Crystal record: Ca3InO (Pm-3m)

Ca3InO was built from Ba3InO (Pm-3m; itself a constructed crystal) by replacing Ba by Ca.

We optimised the atoms and lattice with plane-wave r2SCAN in our DFT code, keeping the symmetry. For comparison we relaxed it with PBEsol (our DFT code).

Computing times, on virtual CPUs of a shared AMD EPYC server
Method | k-points | One run
r2SCAN (our DFT code) | 7×7×7 | 5.3 s on 1 CPU
PBEsol (our DFT code) | 7×7×7 | 4.8 s on 1 CPU
LAK (VASP) | 7×7×7 | not given
HSE06 (our DFT code) | 6×6×6 | 70 s on 2 CPUs
HSE12s+SOC (our DFT code) | 6×6×6 | 2.3 min on 8 CPUs
One run is the wall time to compute the 5-atom cell from scratch, at fixed geometry with those k-points, plus any analysis of its bands, orbitals and charges, which differs between methods.

The plasma energy is the unscreened one, from the bands' slopes on the Fermi surface, which was sampled on a fine grid of its own, and not on the k-mesh. It is not the plasmon's energy, which is shifted by transitions between bands. Among metals that have been measured, Drude fits to optical data mostly come within 10% of such values for simple and noble metals. They are up to about 40% lower for transition metals and their compounds, and lower still for strongly correlated ones. The resistivity is only the part that phonons cause in a perfect, ordered crystal, by the Boltzmann equation with harmonic phonons and no thermal expansion. ABINIT's is scaled to our DFT code's PBEsol plasma energy. In tests, half of 74 compounds measured 1.1 to 2 times r2SCAN's value, or 1.2 to 2.1 times PBEsol's, in part from their defects. A quarter measured more, carbides often several times as much, and a few about a third less than was computed. Oxides are less sure: in IrO₂, both functionals give only about a quarter of a clean crystal's value. With a mean free path under about 3 nm a real metal's resistivity begins to saturate. That is left out, and may be why PBEsol puts titanium's and vanadium's about 25% high. Vanadium's is 60% high in r2SCAN, which makes its coupling too strong.

The crystal is cubic (Pm-3m). Its primitive cell in POSCAR format:
Ca3InO
1.0
4.8636 0 0
0 4.8636 0
0 0 4.8636
O In Ca
1 1 3
Direct
0.5 0.5 0.5
0 0 0
0 0.5 0.5
0.5 0 0.5
0.5 0.5 0

At 0 K, r2SCAN finds no imaginary vibration in a supercell of 40 atoms.

Formation energy (eV/atom): r2SCAN gives −1.573, PBEsol gives −1.468
Volume per atom (Å³): r2SCAN gives 23.01, PBEsol gives 22.41
Resistivity from phonons at 300 K (mean over directions), in μΩ cm: r2SCAN gives 74.1, PBEsol gives 58.4
Drude plasma energy (mean over directions), in eV: r2SCAN gives 3.85, PBEsol gives 3.58

It has no band gap in r2SCAN. It has none in HSE06 or HSE12s+SOC either. With denser meshes of phonons and over the Fermi surface, r2SCAN gives a resistivity from phonons at 300 K (mean over directions) of 60.4 μΩ cm. In ABINIT, PBEsol gives a resistivity from phonons at 300 K (mean over directions) of 46.4 μΩ cm (while in our DFT code it gives 58.4 μΩ cm).